Relaxed structures from a DFT study of an N vacancy near the interface of Si2N2O on Si(001)

They can include metastable forms and reference structures, such as a clean host or a free molecule. Learned potentials proposed many of the starting structures, and made any amorphous part.

A periodic cell (H8N49O25Si161, charge +1), relaxed in HSE06:
243
Lattice="11.5491 0 0 0 11.5491 0 -0.0578 0.2343 28.0609" pbc="T T T"
O 7.324 7.518 0.055
N 3.434 3.294 0.365
Si 6.553 0.018 0.688
Si 9.485 3.879 0.724
Si 1.268 0.327 0.772
Si 5.864 7.652 0.836
Si 5.026 3.707 0.929
Si 1.322 7.737 0.888
Si 9.693 0.109 0.98
Si 10.441 7.768 1.015
Si 1.993 3.988 1.117
Si 1.821 9.809 1.978
Si 5.788 1.841 2.12
Si 9.634 5.828 2.102
Si 5.958 9.675 2.069
Si 5.565 5.725 2.168
Si 9.726 9.665 2.233
Si 9.526 2.053 2.277
Si 1.891 5.956 2.343
Si 1.589 2.046 2.36
Si 3.857 9.782 3.319
Si 3.747 1.897 3.447
Si 7.628 5.79 3.432
Si 7.606 1.979 3.599
Si 11.471 5.767 3.615
Si 7.761 9.614 3.562
Si 0.061 9.746 3.598
Si 3.8 5.928 3.666
Si 11.342 2.041 3.768
Si 3.802 3.872 4.836
Si 3.797 0.04 4.864
Si 7.658 3.93 4.898
Si 7.669 7.691 4.894
Si 11.517 7.768 4.91
Si 3.835 7.91 4.872
Si 7.676 11.57 4.911
Si 11.489 0.063 5.012
Si 11.473 3.947 5.066
Si 5.728 0.055 6.242
Si 5.715 3.925 6.227
Si 1.907 0.068 6.289
Si 1.925 3.896 6.275
Si 9.529 3.935 6.339
Si 9.587 7.747 6.288
Si 1.911 7.795 6.258
Si 5.742 7.802 6.267
Si 9.558 11.59 6.334
Si 1.913 1.994 7.647
Si 5.742 2.005 7.597
Si 1.933 5.836 7.604
Si 5.713 5.84 7.612
Si 5.744 9.717 7.647
Si 9.569 1.992 7.664
Si 9.577 5.843 7.686
Si 1.888 9.699 7.652
Si 9.562 9.671 7.682
Si 3.837 2.022 8.991
Si 7.641 2.006 9.004
Si 11.521 2.002 8.992
Si 0.004 5.806 8.977
Si 3.814 5.823 9.008
Si 7.631 5.836 9.011
Si 3.819 9.715 9.015
Si 7.641 9.72 9.044
Si 11.519 9.69 9.017
Si 0.002 7.725 10.324
Si 3.82 7.758 10.331
Si 7.634 7.765 10.349
Si -0.022 0.095 10.36
Si 3.832 0.127 10.363
Si 7.651 0.119 10.398
Si -0.008 3.903 10.393
Si 3.811 3.908 10.41
Si 7.652 3.906 10.401
Si 9.606 7.732 11.631
Si 9.607 0.11 11.719
Si 1.909 0.167 11.721
Si 5.717 7.733 11.706
Si 1.916 7.763 11.7
Si 5.724 0.134 11.769
Si 1.892 3.903 11.814
Si 5.729 3.887 11.785
Si 9.606 3.899 11.754
Si 9.624 9.662 12.942
Si 5.698 9.684 12.985
Si 1.909 9.75 12.96
Si 5.747 5.822 13.109
Si 1.925 5.874 13.121
Si 9.573 5.863 13.055
Si 9.657 1.987 13.17
Si 1.893 2.001 13.262
Si 5.722 2.017 13.251
Si 7.671 9.558 14.204
Si 3.783 9.706 14.343
Si -0.002 9.837 14.28
Si 11.491 6.001 14.389
Si 7.737 1.949 14.523
Si 3.862 5.804 14.514
Si 7.674 5.784 14.465
Si 3.797 1.99 14.71
Si 11.517 2.048 14.687
Si 7.671 11.381 15.599
Si 3.783 7.811 15.721
Si 7.599 7.762 15.723
Si -0.023 8.01 15.668
Si 0.004 4.198 15.85
Si 7.827 3.898 15.901
Si 3.822 11.447 15.918
Si 11.448 11.505 15.946
Si 3.833 4.003 16.093
Si 9.549 8.24 16.906
Si 5.875 10.696 16.922
Si 1.857 7.877 17.078
Si 5.661 8.179 17.058
Si 9.377 11.136 17.174
Si 5.93 3.646 17.255
Si 9.736 4.442 17.318
Si 1.814 4.655 17.313
Si 1.849 11.11 17.253
N 1.688 6.313 18.021
N 1.921 9.456 17.982
O 9.284 0.996 18.056
N 9.11 9.608 18.054
N 6.142 2.178 18.313
H 10.031 3.375 18.297
O 5.346 7.246 18.416
O 1.525 3.505 18.47
Si 9.767 6.61 18.462
N 1.969 0.659 18.608
N 6.341 4.676 18.65
Si 6.209 0.483 18.78
N 8.284 7.193 19.134
Si 1.769 2.214 19.397
Si 5.52 5.969 19.416
Si 8.864 1.437 19.542
Si 6.669 3.26 19.549
Si 8.31 8.89 19.48
N 11.024 7.087 19.631
N 4.891 11.227 19.634
Si 3.348 0.35 19.708
Si 1.113 6.574 19.666
Si 1.69 9.468 19.684
H 7.921 6.712 19.949
O 6.817 9.393 19.935
N 7.54 0.454 19.984
N 3.402 2.056 19.965
N 8.262 2.993 20.034
N 4.121 5.13 19.985
O 0.122 9.69 20.053
N 2.123 7.912 20.324
O 10.133 1.136 20.508
N 2.573 10.632 20.618
Si 4.134 3.423 20.661
Si 10.856 8.442 20.703
N 1.339 5.324 20.764
O 6.269 6.472 20.829
Si 5.53 10.02 20.763
N 0.836 2.503 20.902
O 5.723 3.136 20.881
N 9.251 8.916 20.95
Si 3 5.476 21.215
N 4.731 8.602 21.44
Si 10.894 2.095 21.565
Si 7.525 0.345 21.71
Si 8.478 3.27 21.731
O 10.089 3.511 21.786
Si 1.344 3.916 21.763
Si 3.079 8.118 21.789
N 3.056 3.886 21.863
N 6.045 11.13 22.023
Si 5.896 7.451 22.092
H 7.726 4.43 22.18
O -0.033 8.152 22.159
Si 2.45 10.749 22.29
N 3.056 6.571 22.497
Si 8.683 9.274 22.519
N 8.127 1.778 22.594
N 8.65 10.976 22.636
N 7.16 8.476 22.733
O 1.099 11.414 22.823
O 3.634 11.634 22.872
N 2.555 9.218 22.969
N 10.846 1.475 23.194
Si 5.167 0.294 23.269
N 5.181 2.006 23.399
H 6.046 2.525 23.392
N 0.798 4.226 23.432
Si 9.304 0.774 23.475
N 5.356 6.405 23.452
H 6.744 8.857 23.581
Si 11.114 7.971 23.707
O 7.913 6.066 23.828
Si 0.866 1.072 23.866
N 10.507 6.415 23.893
N 9.75 9.034 23.91
N 2.226 2.096 23.968
Si 3.76 5.957 23.973
Si 3.89 2.59 24.308
N 3.498 4.292 24.42
Si 11.271 5.024 24.423
Si 1.896 3.659 24.649
Si 6.503 6.022 24.595
Si 2.156 9.273 24.617
Si 9.17 5.924 24.786
N 0.883 8.092 24.795
N 5.58 11.353 24.849
H 1.659 10.582 24.94
N 9.791 4.313 25.003
H 5.365 10.418 25.172
O 6.518 4.546 25.253
Si 9.35 9.881 25.325
N 9.258 11.734 25.289
O 0.454 0.676 25.405
N 3.183 6.727 25.414
O 6.42 7.202 25.719
O 3.419 9.255 25.703
N 0.594 5.469 25.886
Si 1.485 6.897 25.875
N 4.135 2.046 25.967
Si 5.47 0.995 26.08
N 6.876 2.018 26.127
O 8.066 9.259 26.079
O 8.891 6.734 26.172
N 1.628 3.206 26.3
O 10.682 9.969 26.271
Si 9.562 3.381 26.422
Si 10.938 11.572 26.369
Si 8.396 1.304 26.496
Si 6.805 3.695 26.617
Si 7.681 7.748 26.569
Si 3.507 7.914 26.636
Si 2.924 2.408 27.126
Si 0.706 4.308 27.225
N 8.277 3.999 27.419
N 1.946 7.633 27.372
O 5.477 11.703 27.473
N 10.709 3.761 27.633
O 5.656 4.23 27.558
O 2.345 0.983 27.723
O 4.672 8.012 27.716
H 9.939 8.072 27.677
N 8.18 0.443 28.012
N 11.113 0.451 28.01

A periodic cell (H8N49O25Si161, net moment 1 μB), relaxed in HSE06:
243
Lattice="11.5491 0 0 0 11.5491 0 -0.0578 0.2343 28.0609" pbc="T T T"
O 7.335 7.543 0.045
N 11.371 0.152 0.118
N 3.467 3.339 0.378
Si 6.655 0.027 0.631
Si 9.503 3.868 0.702
Si 5.889 7.669 0.836
Si 9.782 0.1 0.929
Si 1.41 0.333 0.918
Si 5.063 3.733 0.938
Si 1.359 7.759 0.907
Si 10.477 7.773 1.022
Si 2.019 4.009 1.133
Si 1.92 9.802 2.036
Si 5.848 1.847 2.093
Si 9.673 5.82 2.092
Si 6.016 9.698 2.055
Si 5.604 5.744 2.179
Si 9.761 9.679 2.224
Si 9.575 2.036 2.252
Si 1.675 2.088 2.431
Si 1.925 5.974 2.359
Si 7.67 5.794 3.432
Si 3.935 9.773 3.353
Si 3.83 1.916 3.471
Si 7.658 1.978 3.583
Si 11.499 5.77 3.619
Si 7.806 9.612 3.559
Si 0.1 9.749 3.597
Si 3.839 5.935 3.678
Si 11.376 2.046 3.77
Si 3.844 0.047 4.875
Si 3.854 3.883 4.854
Si 7.696 3.927 4.891
Si 7.703 7.692 4.896
Si -0.004 7.773 4.912
Si 3.885 7.908 4.896
Si 7.709 11.572 4.904
Si 11.521 0.066 5.012
Si 11.5 3.95 5.071
Si 5.762 3.931 6.239
Si 1.94 0.072 6.288
Si 5.769 0.058 6.25
Si 1.957 3.897 6.273
Si 9.556 3.938 6.343
Si 1.942 7.798 6.259
Si 5.786 7.796 6.284
Si 9.616 7.75 6.292
Si 9.586 11.593 6.332
Si 1.938 1.996 7.648
Si 5.772 2.007 7.604
Si 1.957 5.837 7.603
Si 5.749 5.839 7.627
Si 9.591 1.994 7.665
Si 9.598 5.845 7.69
Si 1.912 9.703 7.652
Si 5.774 9.718 7.654
Si 9.584 9.675 7.682
Si -0.007 2.002 8.991
Si 3.86 2.022 8.992
Si 7.666 2.007 9.012
Si 0.026 5.805 8.975
Si 3.837 5.821 9.008
Si 7.659 5.836 9.025
Si -0.01 9.693 9.015
Si 3.842 9.715 9.015
Si 7.665 9.721 9.051
Si 0.014 7.725 10.318
Si 3.834 7.757 10.329
Si -0.01 0.096 10.359
Si 3.846 0.126 10.364
Si 7.666 0.119 10.406
Si 0.005 3.903 10.393
Si 3.825 3.907 10.412
Si 7.669 3.904 10.411
Si 7.65 7.767 10.357
Si 9.621 7.73 11.632
Si 9.621 0.108 11.724
Si 1.919 0.166 11.72
Si 5.727 7.731 11.707
Si 1.925 7.762 11.692
Si 5.734 0.131 11.773
Si 1.901 3.902 11.813
Si 5.74 3.886 11.79
Si 9.621 3.897 11.76
Si 9.63 9.658 12.945
Si 1.91 9.746 12.954
Si 5.698 9.68 12.987
Si 5.75 5.822 13.112
Si 1.925 5.875 13.115
Si 9.579 5.863 13.057
Si 9.662 1.985 13.175
Si 1.893 1.999 13.259
Si 5.723 2.015 13.254
Si 7.671 9.546 14.201
Si 3.776 9.702 14.34
Si 0.002 9.832 14.28
Si 11.495 6 14.391
Si 7.737 1.945 14.525
Si 3.855 5.808 14.507
Si 7.678 5.782 14.466
Si -0.03 2.044 14.691
Si 3.791 1.987 14.707
Si 7.659 11.37 15.59
Si 3.77 7.809 15.723
Si 7.596 7.756 15.729
Si -0.026 8.007 15.672
Si -0.004 4.198 15.85
Si 7.815 3.896 15.902
Si 3.8 11.442 15.913
Si 11.438 11.498 15.945
Si 3.808 4.008 16.08
Si 9.546 8.236 16.912
Si 5.851 10.689 16.9
Si 1.847 7.874 17.09
Si 5.649 8.175 17.058
Si 5.894 3.661 17.233
Si 9.36 11.126 17.166
Si 9.726 4.437 17.317
Si 1.798 4.653 17.322
Si 1.83 11.105 17.264
O 9.267 1.004 18.013
N 1.676 6.31 18.03
N 1.903 9.452 17.992
N 9.097 9.602 18.052
N 6.083 2.188 18.272
H 10.046 3.366 18.282
O 5.318 7.251 18.417
O 1.511 3.5 18.472
Si 9.759 6.601 18.467
N 1.938 0.657 18.611
N 6.298 4.683 18.629
Si 6.157 0.49 18.739
N 8.259 7.179 19.105
Si 1.738 2.21 19.413
Si 5.49 5.97 19.419
Si 8.835 1.453 19.497
Si 6.631 3.258 19.514
Si 8.295 8.873 19.481
N 11.008 7.064 19.645
N 4.851 11.208 19.599
Si 3.313 0.341 19.718
Si 1.099 6.564 19.681
Si 1.657 9.461 19.697
N 7.491 0.475 19.905
H 7.894 6.697 19.919
O 6.804 9.394 19.926
N 3.373 2.046 19.973
N 8.233 3.012 19.97
N 4.097 5.126 19.997
O 0.085 9.666 20.05
N 2.098 7.909 20.338
O 10.111 1.161 20.45
N 2.526 10.633 20.631
Si 4.109 3.412 20.669
Si 10.835 8.417 20.727
Si 5.504 10.016 20.748
N 1.321 5.313 20.775
O 6.251 6.475 20.823
N 0.805 2.498 20.91
O 5.701 3.125 20.854
N 9.223 8.848 20.947
Si 2.979 5.467 21.232
N 4.713 8.595 21.429
Si 7.481 0.353 21.628
Si 10.85 2.084 21.561
Si 8.437 3.274 21.679
O 10.048 3.51 21.752
Si 1.318 3.904 21.782
Si 3.065 8.118 21.801
N 3.033 3.875 21.872
N 6.003 11.147 21.984
H 7.699 4.449 22.119
Si 5.886 7.453 22.096
O 11.494 8.173 22.191
Si 2.404 10.759 22.309
N 8.655 10.989 22.445
N 8.054 1.786 22.506
N 3.04 6.569 22.506
Si 8.669 9.3 22.503
N 7.147 8.48 22.734
O 3.596 11.665 22.833
O 1.052 11.396 22.866
N 2.555 9.225 22.983
Si 5.133 0.313 23.239
N 10.77 1.459 23.175
Si 9.192 0.758 23.419
N 5.125 2.024 23.375
H 5.992 2.542 23.403
N 0.772 4.239 23.442
N 5.346 6.396 23.453
H 6.76 8.816 23.614
O 7.91 6.076 23.839
Si 11.072 8.048 23.751
Si 0.761 1.046 23.922
N 10.503 6.472 23.938
N 9.725 9.131 23.922
N 2.153 2.079 24.006
Si 3.747 5.947 23.98
Si 3.837 2.571 24.316
N 3.461 4.284 24.425
Si 11.262 5.063 24.432
Si 6.498 6.028 24.602
Si 2.174 9.292 24.638
Si 1.858 3.655 24.673
Si 9.162 5.948 24.809
N 0.863 8.155 24.842
N 5.529 11.381 24.819
H 1.739 10.637 24.935
N 9.795 4.345 25.013
N 8.867 11.739 25.044
H 5.415 10.431 25.14
O 6.516 4.556 25.264
Si 9.268 10.062 25.315
O 0.277 0.645 25.429
N 3.175 6.743 25.409
O 6.406 7.218 25.714
O 3.433 9.259 25.722
N 0.614 5.474 25.892
Si 1.479 6.922 25.886
N 4.138 2.053 25.975
Si 5.489 1.009 26.066
N 6.882 2.034 26.14
O 8.022 9.294 26.051
O 8.874 6.761 26.187
N 1.644 3.206 26.336
Si 8.433 1.262 26.365
Si 9.576 3.347 26.397
O 10.508 10.083 26.359
Si 7.672 7.796 26.547
Si 6.824 3.695 26.623
Si 3.518 7.913 26.645
Si 0.153 11.149 26.675
Si 2.957 2.432 27.154
Si 0.714 4.308 27.24
N 8.304 3.991 27.412
N 1.964 7.63 27.39
O 5.541 11.687 27.448
N 10.725 3.736 27.622
O 5.693 4.267 27.573
O 4.677 8.004 27.733
H 9.999 8.06 27.676
O 2.436 1.015 27.813
N 8.272 0.444 27.948

A periodic cell (H8N49O25Si161, charge -1), relaxed in HSE06:
243
Lattice="11.5491 0 0 0 11.5491 0 -0.0578 0.2343 28.0609" pbc="T T T"
N 7.869 0.191 0.071
O 7.352 7.539 0.072
N 3.482 3.398 0.369
Si 1.593 0.107 0.585
Si 9.505 3.871 0.647
Si 6.284 0.01 0.693
Si 5.892 7.649 0.842
Si 9.362 0.148 0.917
Si 1.353 7.675 0.903
Si 5.065 3.725 0.977
Si 10.469 7.762 1.014
Si 1.996 3.945 1.117
Si 1.928 9.718 2.006
Si 9.652 5.806 2.069
Si 5.891 9.656 2.088
Si 5.661 1.817 2.171
Si 1.55 1.906 2.223
Si 5.595 5.734 2.186
Si 9.744 9.702 2.159
Si 9.436 2.062 2.251
Si 1.885 5.896 2.361
Si 7.654 5.786 3.429
Si 3.874 9.696 3.4
Si 3.651 1.871 3.453
Si 7.769 9.624 3.509
Si 0.072 9.752 3.542
Si 7.538 1.985 3.589
Si 11.459 5.754 3.612
Si 11.313 1.995 3.667
Si 3.805 5.895 3.669
Si 3.764 3.841 4.84
Si 7.627 3.922 4.894
Si 7.672 7.704 4.865
Si 3.83 7.849 4.921
Si 11.513 7.772 4.878
Si 3.777 11.564 4.87
Si 7.665 11.567 4.885
Si 11.483 0.056 4.975
Si 11.466 3.892 5.009
Si 5.689 3.911 6.225
Si 5.722 11.591 6.23
Si 1.891 3.883 6.268
Si 9.525 3.902 6.303
Si 9.585 7.747 6.265
Si 1.886 7.775 6.264
Si 5.757 7.778 6.272
Si 1.885 11.599 6.284
Si 9.552 11.577 6.306
Si 1.9 1.979 7.641
Si 5.737 1.989 7.592
Si 9.563 1.974 7.648
Si 1.902 5.817 7.605
Si 5.706 5.821 7.615
Si 9.573 5.822 7.65
Si 5.737 9.704 7.639
Si 1.87 9.686 7.651
Si 9.556 9.664 7.666
Si 3.828 2.01 8.983
Si 7.638 1.993 8.996
Si 11.509 1.99 8.987
Si -0.019 5.793 8.975
Si 3.798 5.814 9
Si 7.634 5.815 8.996
Si 3.809 9.705 9.006
Si 7.636 9.71 9.034
Si 11.504 9.681 9.015
Si -0.014 7.715 10.319
Si 3.808 7.749 10.324
Si 7.631 7.75 10.335
Si 3.824 0.117 10.358
Si 7.646 0.108 10.395
Si 11.517 0.086 10.359
Si -0.022 3.891 10.391
Si 3.803 3.899 10.404
Si 7.651 3.892 10.397
Si 9.595 7.725 11.629
Si 9.6 0.102 11.722
Si 1.902 0.159 11.719
Si 5.712 7.723 11.694
Si 1.904 7.756 11.691
Si 5.718 0.125 11.766
Si 1.883 3.897 11.809
Si 5.724 3.88 11.78
Si 9.599 3.889 11.759
Si 9.618 9.654 12.945
Si 1.902 9.741 12.956
Si 5.694 9.674 12.981
Si 5.742 5.818 13.106
Si 1.917 5.871 13.115
Si 9.567 5.859 13.056
Si 5.717 2.01 13.249
Si 9.65 1.979 13.176
Si 1.886 1.995 13.259
Si 7.665 9.552 14.208
Si 3.776 9.7 14.339
Si -0.005 9.83 14.281
Si 11.488 6 14.39
Si 7.73 1.945 14.528
Si 3.854 5.806 14.51
Si 7.67 5.786 14.466
Si 3.791 1.988 14.708
Si 11.514 2.043 14.691
Si 7.665 11.374 15.604
Si 3.781 7.811 15.726
Si 7.6 7.761 15.734
Si -0.023 8.007 15.675
Si 7.821 3.901 15.901
Si 0.004 4.2 15.851
Si 3.811 11.442 15.913
Si 11.446 11.497 15.948
Si 3.822 4.008 16.089
Si 9.553 8.237 16.921
Si 5.861 10.702 16.922
Si 1.858 7.878 17.091
Si 5.66 8.184 17.068
Si 5.917 3.667 17.25
Si 9.375 11.13 17.18
Si 9.735 4.444 17.316
Si 1.81 4.658 17.324
Si 1.846 11.11 17.267
O 9.298 1.004 18.031
N 1.694 6.316 18.029
N 1.92 9.456 17.989
N 9.113 9.603 18.061
N 6.125 2.196 18.284
H 10.045 3.366 18.275
O 5.345 7.258 18.424
O 1.518 3.5 18.466
Si 9.78 6.606 18.478
N 1.964 0.662 18.608
N 6.339 4.695 18.636
Si 6.189 0.501 18.768
N 8.286 7.184 19.126
Si 1.76 2.215 19.413
Si 5.525 5.981 19.433
Si 8.874 1.454 19.521
Si 6.678 3.27 19.525
Si 8.323 8.879 19.506
N 11.036 7.067 19.645
N 4.879 11.222 19.623
Si 3.337 0.349 19.728
Si 1.13 6.572 19.689
Si 1.677 9.47 19.699
N 7.529 0.48 19.927
H 7.93 6.704 19.946
O 6.832 9.405 19.932
N 3.403 2.06 19.954
N 8.273 3.014 19.993
N 4.129 5.136 19.99
O 0.101 9.669 20.033
N 2.131 7.922 20.337
O 10.15 1.159 20.469
N 2.532 10.646 20.631
Si 4.144 3.42 20.663
Si 10.862 8.423 20.728
O 5.735 3.14 20.849
N 1.358 5.317 20.771
O 6.277 6.492 20.839
Si 5.546 10.034 20.773
N 0.837 2.493 20.909
N 9.254 8.853 20.968
Si 3.014 5.477 21.232
N 4.751 8.615 21.442
Si 10.889 2.074 21.594
Si 7.539 0.355 21.66
Si 8.477 3.269 21.711
O 10.088 3.505 21.765
Si 1.357 3.898 21.778
Si 3.101 8.142 21.808
N 3.071 3.882 21.862
N 6.056 11.157 22
H 7.74 4.449 22.14
Si 5.927 7.474 22.121
O -0.001 8.177 22.175
Si 2.434 10.783 22.315
N 8.1 1.786 22.54
N 3.087 6.588 22.497
Si 8.723 9.314 22.542
N 8.717 10.999 22.469
N 7.192 8.501 22.752
O 3.64 11.711 22.756
O 1.103 11.42 22.913
N 2.6 9.253 22.997
Si 5.161 0.352 23.227
N 10.815 1.46 23.209
N 5.164 2.066 23.327
H 6.047 2.546 23.434
N 0.802 4.227 23.411
Si 9.232 0.755 23.491
N 5.389 6.437 23.482
H 6.801 8.836 23.632
Si 11.124 8.035 23.736
O 7.931 6.078 23.855
N 10.53 6.474 23.904
N 9.801 9.127 23.939
Si 0.821 1.085 23.964
N 2.207 2.123 23.994
Si 3.792 5.977 23.978
Si 3.883 2.629 24.282
N 3.482 4.331 24.403
Si 11.279 5.05 24.377
Si 6.534 6.064 24.648
Si 1.887 3.7 24.692
Si 2.177 9.301 24.652
Si 9.2 5.954 24.803
N 0.92 8.104 24.807
N 5.515 11.407 24.806
N 9.824 4.362 24.971
H 1.683 10.611 24.982
H 5.33 10.467 25.128
N 8.948 11.7 25.093
O 6.495 4.599 25.319
N 3.228 6.757 25.41
Si 9.472 10.063 25.375
O 0.421 0.74 25.498
O 6.501 7.308 25.711
N 0.709 5.407 25.808
O 3.423 9.276 25.756
N 4.241 2.168 25.924
Si 1.528 6.885 25.856
Si 5.527 1.037 26.061
N 6.957 1.988 26.156
O 8.93 6.733 26.204
O 8.264 9.293 26.185
N 1.703 3.18 26.35
Si 9.578 3.329 26.333
O 10.838 10.097 26.29
Si 8.588 1.183 26.538
Si 6.849 3.641 26.623
Si 7.773 7.813 26.591
Si 3.527 7.915 26.653
Si 11.431 11.552 26.855
Si 3.074 2.476 27.128
Si 0.736 4.283 27.217
N 8.327 4.015 27.373
N 1.968 7.59 27.38
O 5.298 11.707 27.421
N 10.108 0.763 27.528
N 10.731 3.78 27.576
O 5.756 4.183 27.641
O 4.689 7.983 27.733
H 10.031 8.053 27.657
O 2.776 1.016 27.805

A periodic cell (H8N49O25Si161, charge -1), relaxed in HSE06:
243
Lattice="11.5491 0 0 0 11.5491 0 -0.0578 0.2343 28.0609" pbc="T T T"
N 8.263 0.194 0.029
O 7.341 7.57 0.04
N 11.37 0.096 0.228
N 3.468 3.31 0.387
Si 6.606 0.013 0.682
Si 9.515 3.871 0.66
Si 5.895 7.673 0.836
Si 1.42 0.28 0.901
Si 5.069 3.704 0.93
Si 1.357 7.741 0.914
Si 9.743 0.104 1.024
Si 10.476 7.797 1.03
Si 2.018 3.978 1.132
Si 5.806 1.829 2.124
Si 9.681 5.82 2.071
Si 5.989 9.684 2.086
Si 1.933 9.773 2.054
Si 5.612 5.73 2.158
Si 9.563 2.07 2.27
Si 9.764 9.672 2.282
Si 1.678 2.049 2.421
Si 1.929 5.949 2.354
Si 7.676 5.787 3.421
Si 3.931 9.742 3.384
Si 3.812 1.916 3.495
Si 7.64 1.984 3.587
Si 11.5 5.768 3.614
Si 7.791 9.6 3.58
Si 0.114 9.737 3.622
Si 3.848 5.922 3.668
Si 11.379 2.046 3.767
Si 3.848 3.882 4.866
Si 7.687 3.928 4.894
Si 7.699 7.677 4.903
Si 0.004 7.76 4.924
Si 3.884 7.882 4.912
Si 3.838 11.586 4.886
Si 7.706 11.573 4.907
Si 11.523 0.067 5.018
Si 11.505 3.947 5.069
Si 5.758 3.931 6.247
Si 1.938 0.068 6.298
Si 5.767 0.055 6.255
Si 1.954 3.901 6.283
Si 9.556 3.933 6.337
Si 9.616 7.74 6.295
Si 1.943 7.781 6.275
Si 5.786 7.78 6.296
Si 9.585 11.589 6.333
Si 5.771 2.004 7.608
Si 1.954 5.829 7.622
Si 5.747 5.83 7.642
Si 1.937 1.995 7.653
Si 9.59 1.991 7.664
Si 9.598 5.836 7.692
Si 1.911 9.695 7.657
Si 5.774 9.712 7.655
Si 9.583 9.669 7.682
Si -0.009 2 8.993
Si 3.859 2.021 8.996
Si 7.666 2.005 9.014
Si 0.021 5.799 8.985
Si 3.836 5.816 9.021
Si 7.661 5.83 9.032
Si -0.012 9.688 9.017
Si 3.842 9.711 9.017
Si 7.666 9.717 9.052
Si 0.011 7.722 10.322
Si 3.834 7.755 10.333
Si -0.011 0.092 10.36
Si 3.846 0.123 10.365
Si 7.667 0.116 10.406
Si 0.002 3.897 10.399
Si 3.824 3.902 10.42
Si 7.67 3.9 10.417
Si 7.651 7.763 10.36
Si 9.62 7.73 11.637
Si 9.621 0.107 11.727
Si 1.919 0.164 11.719
Si 5.727 7.729 11.708
Si 1.923 7.761 11.692
Si 5.734 0.13 11.773
Si 1.9 3.898 11.817
Si 5.74 3.883 11.794
Si 9.621 3.894 11.767
Si 9.631 9.657 12.949
Si 1.909 9.744 12.952
Si 5.697 9.679 12.986
Si 5.751 5.821 13.113
Si 1.924 5.875 13.114
Si 9.58 5.863 13.061
Si 9.662 1.982 13.181
Si 1.892 1.996 13.261
Si 5.724 2.013 13.255
Si 7.67 9.545 14.2
Si 3.774 9.702 14.338
Si 0.005 9.832 14.282
Si 11.498 6.003 14.393
Si 7.736 1.944 14.527
Si 3.854 5.811 14.505
Si 7.678 5.781 14.468
Si -0.028 2.043 14.696
Si 3.79 1.988 14.706
Si 7.654 11.368 15.586
Si 3.771 7.812 15.721
Si 7.596 7.756 15.728
Si -0.019 8.009 15.676
Si 7.814 3.895 15.904
Si 0.001 4.2 15.851
Si 3.796 11.443 15.909
Si 11.442 11.495 15.949
Si 3.805 4.013 16.075
Si 9.549 8.233 16.906
Si 5.844 10.692 16.896
Si 1.855 7.88 17.098
Si 5.648 8.176 17.059
Si 5.886 3.668 17.227
Si 9.357 11.124 17.159
Si 9.729 4.436 17.314
Si 1.802 4.66 17.326
Si 1.835 11.108 17.271
O 9.264 1.009 17.989
N 1.689 6.316 18.034
N 1.917 9.456 17.997
N 9.092 9.598 18.04
N 6.067 2.194 18.258
H 10.06 3.364 18.273
O 5.314 7.255 18.415
O 1.516 3.504 18.469
Si 9.764 6.598 18.462
N 1.944 0.663 18.612
N 6.288 4.69 18.62
Si 6.142 0.496 18.73
N 8.254 7.168 19.082
Si 1.743 2.217 19.416
Si 5.487 5.975 19.424
Si 8.835 1.462 19.475
Si 6.628 3.26 19.501
Si 8.29 8.863 19.469
N 11.016 7.058 19.634
N 4.845 11.206 19.6
Si 3.312 0.345 19.732
Si 1.11 6.569 19.69
Si 1.659 9.469 19.705
N 7.485 0.486 19.871
N 8.233 3.023 19.939
H 7.89 6.691 19.901
O 6.803 9.395 19.919
N 3.378 2.054 19.972
N 4.098 5.134 20.003
O 0.076 9.666 20.015
N 2.1 7.92 20.349
O 10.124 1.18 20.41
N 2.507 10.648 20.643
Si 4.114 3.417 20.676
Si 10.84 8.418 20.71
O 5.707 3.129 20.843
N 1.33 5.319 20.782
O 6.253 6.485 20.821
Si 5.507 10.016 20.758
N 0.814 2.502 20.907
N 9.223 8.816 20.922
Si 2.986 5.476 21.247
N 4.711 8.598 21.439
Si 10.852 2.084 21.55
Si 7.483 0.353 21.593
Si 8.439 3.277 21.655
O 10.05 3.513 21.724
Si 1.328 3.903 21.789
Si 3.061 8.136 21.828
N 3.041 3.881 21.876
N 6.012 11.154 21.98
H 7.707 4.456 22.095
Si 5.888 7.452 22.109
O -0.03 8.202 22.166
Si 2.405 10.783 22.328
N 8.688 10.989 22.347
N 8.052 1.786 22.457
N 3.046 6.58 22.52
Si 8.672 9.303 22.468
N 7.15 8.488 22.718
O 3.613 11.693 22.798
O 1.062 11.412 22.913
N 2.562 9.253 23.01
Si 5.145 0.323 23.248
N 10.764 1.455 23.154
Si 9.173 0.748 23.376
N 5.142 2.036 23.377
N 0.784 4.239 23.437
H 6.017 2.534 23.467
N 5.36 6.387 23.463
H 6.791 8.806 23.617
Si 11.088 8.065 23.727
O 7.909 6.089 23.839
N 10.523 6.492 23.893
N 9.72 9.116 23.874
Si 0.752 1.078 23.953
N 2.168 2.091 24.01
Si 3.76 5.952 23.996
Si 3.857 2.568 24.341
N 3.478 4.29 24.43
Si 11.275 5.085 24.411
Si 6.508 5.982 24.618
Si 1.875 3.668 24.679
Si 2.146 9.335 24.669
Si 9.184 5.989 24.784
N 0.867 8.156 24.83
N 5.517 11.376 24.823
N 8.77 11.697 24.927
N 9.807 4.4 24.98
H 1.673 10.655 25.012
H 5.418 10.421 25.133
O 6.531 4.501 25.254
Si 9.255 10.052 25.255
N 3.188 6.754 25.418
O 0.305 0.763 25.485
O 6.413 7.159 25.745
O 3.414 9.278 25.743
N 0.642 5.47 25.867
Si 1.487 6.929 25.877
N 4.177 2.042 25.988
O 8.011 9.279 26.004
Si 5.547 0.99 26.097
N 6.961 1.961 26.202
O 8.909 6.795 26.17
N 1.677 3.212 26.341
Si 9.555 3.37 26.331
O 10.532 10.177 26.254
Si 8.656 1.182 26.43
Si 7.678 7.793 26.54
Si 10.806 0.239 26.637
Si 6.85 3.62 26.622
Si 3.516 7.926 26.652
Si 2.972 2.399 27.154
Si 0.722 4.304 27.226
N 8.314 4.027 27.396
N 1.957 7.636 27.39
O 5.515 11.656 27.477
N 10.726 3.747 27.577
O 5.707 4.201 27.567
O 4.674 8.014 27.741
H 10.004 8.143 27.684
O 2.432 0.984 27.801
